Relaxed structures: AgIn3As2S2

Hydrostatic pressure was applied to AgIn3As2S2. The atoms and the lattice relaxed at each pressure.

AgIn3As2S2 (P-4m2), relaxed in HSE06 (our DFT code):
{"group": "P-4m2", "cell": {"a": 4.221, "c": 11.965}, "sites": [["Ag", "1a", 0, 0, 0], ["As", "2g", 0, 0.5, 0.37], ["In", "1d", 0, 0, 0.5], ["In", "2f", 0.5, 0.5, 0.2407], ["S", "2g", 0, 0.5, 0.8752]]}

AgIn3As2S2 (P-4m2), relaxed in optPBE-vdW (VASP):
{"group": "P-4m2", "cell": {"a": 4.295, "c": 12.057}, "sites": [["Ag", "1a", 0, 0, 0], ["As", "2g", 0, 0.5, 0.3686], ["In", "1d", 0, 0, 0.5], ["In", "2f", 0.5, 0.5, 0.238], ["S", "2g", 0, 0.5, 0.8796]]}

AgIn3As2S2 (P-4m2), relaxed in rSCAN (GPAW):
{"group": "P-4m2", "cell": {"a": 4.217, "c": 11.88}, "sites": [["Ag", "1a", 0, 0, 0], ["As", "2g", 0, 0.5, 0.3693], ["In", "1d", 0, 0, 0.5], ["In", "2f", 0.5, 0.5, 0.2395], ["S", "2g", 0, 0.5, 0.8775]]}

AgIn3As2S2 (P-4m2), relaxed in LDA (CP2K):
{"group": "P-4m2", "cell": {"a": 4.18, "c": 11.652}, "sites": [["Ag", "1a", 0, 0, 0], ["As", "2g", 0, 0.5, 0.3675], ["In", "1d", 0, 0, 0.5], ["In", "2f", 0.5, 0.5, 0.2359], ["S", "2g", 0, 0.5, 0.8839]]}

AgIn3As2S2 (P-4m2), at 1.5 GPa, relaxed in HSE06 (our DFT code):
{"group": "P-4m2", "cell": {"a": 4.19, "c": 11.84}, "sites": [["Ag", "1a", 0, 0, 0], ["As", "2g", 0, 0.5, 0.3695], ["In", "1d", 0, 0, 0.5], ["In", "2f", 0.5, 0.5, 0.2398], ["S", "2g", 0, 0.5, 0.8766]]}

AgIn3As2S2 (P-4m2), at 1.5 GPa, relaxed in PBEsol (our DFT code):
{"group": "P-4m2", "cell": {"a": 4.179, "c": 11.624}, "sites": [["Ag", "1a", 0, 0, 0], ["As", "2g", 0, 0.5, 0.3675], ["In", "1d", 0, 0, 0.5], ["In", "2f", 0.5, 0.5, 0.2357], ["S", "2g", 0, 0.5, 0.8836]]}

AgIn3As2S2 (P-4m2), at 1.5 GPa, relaxed in r2SCAN (our DFT code):
{"group": "P-4m2", "cell": {"a": 4.194, "c": 11.775}, "sites": [["Ag", "1a", 0, 0, 0], ["As", "2g", 0, 0.5, 0.3688], ["In", "1d", 0, 0, 0.5], ["In", "2f", 0.5, 0.5, 0.2386], ["S", "2g", 0, 0.5, 0.8789]]}

AgIn3As2S2 (P-4m2), at 1.5 GPa, relaxed in optPBE-vdW (VASP):
{"group": "P-4m2", "cell": {"a": 4.259, "c": 11.912}, "sites": [["Ag", "1a", 0, 0, 0], ["As", "2g", 0, 0.5, 0.3682], ["In", "1d", 0, 0, 0.5], ["In", "2f", 0.5, 0.5, 0.2373], ["S", "2g", 0, 0.5, 0.8806]]}

AgIn3As2S2 (P-4m2), at 1.5 GPa, relaxed in rSCAN (GPAW):
{"group": "P-4m2", "cell": {"a": 4.187, "c": 11.76}, "sites": [["Ag", "1a", 0, 0, 0], ["As", "2g", 0, 0.5, 0.3689], ["In", "1d", 0, 0, 0.5], ["In", "2f", 0.5, 0.5, 0.2388], ["S", "2g", 0, 0.5, 0.8786]]}

AgIn3As2S2 (P-4m2), at 1.5 GPa, relaxed in LDA (CP2K):
{"group": "P-4m2", "cell": {"a": 4.152, "c": 11.546}, "sites": [["Ag", "1a", 0, 0, 0], ["As", "2g", 0, 0.5, 0.3673], ["In", "1d", 0, 0, 0.5], ["In", "2f", 0.5, 0.5, 0.2355], ["S", "2g", 0, 0.5, 0.8845]]}

AgIn3As2S2 (P-4m2), at 3 GPa, relaxed in HSE06 (our DFT code):
{"group": "P-4m2", "cell": {"a": 4.163, "c": 11.727}, "sites": [["Ag", "1a", 0, 0, 0], ["As", "2g", 0, 0.5, 0.3692], ["In", "1d", 0, 0, 0.5], ["In", "2f", 0.5, 0.5, 0.239], ["S", "2g", 0, 0.5, 0.8777]]}

AgIn3As2S2 (P-4m2), at 3 GPa, relaxed in PBEsol (our DFT code):
{"group": "P-4m2", "cell": {"a": 4.153, "c": 11.517}, "sites": [["Ag", "1a", 0, 0, 0], ["As", "2g", 0, 0.5, 0.3673], ["In", "1d", 0, 0, 0.5], ["In", "2f", 0.5, 0.5, 0.2353], ["S", "2g", 0, 0.5, 0.8843]]}

AgIn3As2S2 (P-4m2), at 3 GPa, relaxed in r2SCAN (our DFT code):
{"group": "P-4m2", "cell": {"a": 4.168, "c": 11.665}, "sites": [["Ag", "1a", 0, 0, 0], ["As", "2g", 0, 0.5, 0.3685], ["In", "1d", 0, 0, 0.5], ["In", "2f", 0.5, 0.5, 0.238], ["S", "2g", 0, 0.5, 0.8798]]}

AgIn3As2S2 (P-4m2), at 3 GPa, relaxed in optPBE-vdW (VASP):
{"group": "P-4m2", "cell": {"a": 4.228, "c": 11.785}, "sites": [["Ag", "1a", 0, 0, 0], ["As", "2g", 0, 0.5, 0.3679], ["In", "1d", 0, 0, 0.5], ["In", "2f", 0.5, 0.5, 0.2368], ["S", "2g", 0, 0.5, 0.8815]]}

AgIn3As2S2 (P-4m2), at 3 GPa, relaxed in rSCAN (GPAW):
{"group": "P-4m2", "cell": {"a": 4.161, "c": 11.651}, "sites": [["Ag", "1a", 0, 0, 0], ["As", "2g", 0, 0.5, 0.3686], ["In", "1d", 0, 0, 0.5], ["In", "2f", 0.5, 0.5, 0.2381], ["S", "2g", 0, 0.5, 0.8795]]}

AgIn3As2S2 (P-4m2), at 3 GPa, relaxed in LDA (CP2K):
{"group": "P-4m2", "cell": {"a": 4.128, "c": 11.448}, "sites": [["Ag", "1a", 0, 0, 0], ["As", "2g", 0, 0.5, 0.3671], ["In", "1d", 0, 0, 0.5], ["In", "2f", 0.5, 0.5, 0.2351], ["S", "2g", 0, 0.5, 0.885]]}

AgIn3As2S2 (P-4m2), at 4.5 GPa, relaxed in HSE06 (our DFT code):
{"group": "P-4m2", "cell": {"a": 4.139, "c": 11.624}, "sites": [["Ag", "1a", 0, 0, 0], ["As", "2g", 0, 0.5, 0.3688], ["In", "1d", 0, 0, 0.5], ["In", "2f", 0.5, 0.5, 0.2384], ["S", "2g", 0, 0.5, 0.8787]]}

AgIn3As2S2 (P-4m2), at 4.5 GPa, relaxed in PBEsol (our DFT code):
{"group": "P-4m2", "cell": {"a": 4.131, "c": 11.416}, "sites": [["Ag", "1a", 0, 0, 0], ["As", "2g", 0, 0.5, 0.3671], ["In", "1d", 0, 0, 0.5], ["In", "2f", 0.5, 0.5, 0.2349], ["S", "2g", 0, 0.5, 0.8848]]}

AgIn3As2S2 (P-4m2), at 4.5 GPa, relaxed in r2SCAN (our DFT code):
{"group": "P-4m2", "cell": {"a": 4.145, "c": 11.562}, "sites": [["Ag", "1a", 0, 0, 0], ["As", "2g", 0, 0.5, 0.3683], ["In", "1d", 0, 0, 0.5], ["In", "2f", 0.5, 0.5, 0.2374], ["S", "2g", 0, 0.5, 0.8806]]}

AgIn3As2S2 (P-4m2), at 4.5 GPa, relaxed in optPBE-vdW (VASP):
{"group": "P-4m2", "cell": {"a": 4.201, "c": 11.666}, "sites": [["Ag", "1a", 0, 0, 0], ["As", "2g", 0, 0.5, 0.3677], ["In", "1d", 0, 0, 0.5], ["In", "2f", 0.5, 0.5, 0.2363], ["S", "2g", 0, 0.5, 0.8823]]}

AgIn3As2S2 (P-4m2), at 4.5 GPa, relaxed in rSCAN (GPAW):
{"group": "P-4m2", "cell": {"a": 4.138, "c": 11.55}, "sites": [["Ag", "1a", 0, 0, 0], ["As", "2g", 0, 0.5, 0.3683], ["In", "1d", 0, 0, 0.5], ["In", "2f", 0.5, 0.5, 0.2376], ["S", "2g", 0, 0.5, 0.8803]]}

AgIn3As2S2 (P-4m2), at 4.5 GPa, relaxed in LDA (CP2K):
{"group": "P-4m2", "cell": {"a": 4.106, "c": 11.357}, "sites": [["Ag", "1a", 0, 0, 0], ["As", "2g", 0, 0.5, 0.367], ["In", "1d", 0, 0, 0.5], ["In", "2f", 0.5, 0.5, 0.2348], ["S", "2g", 0, 0.5, 0.8854]]}
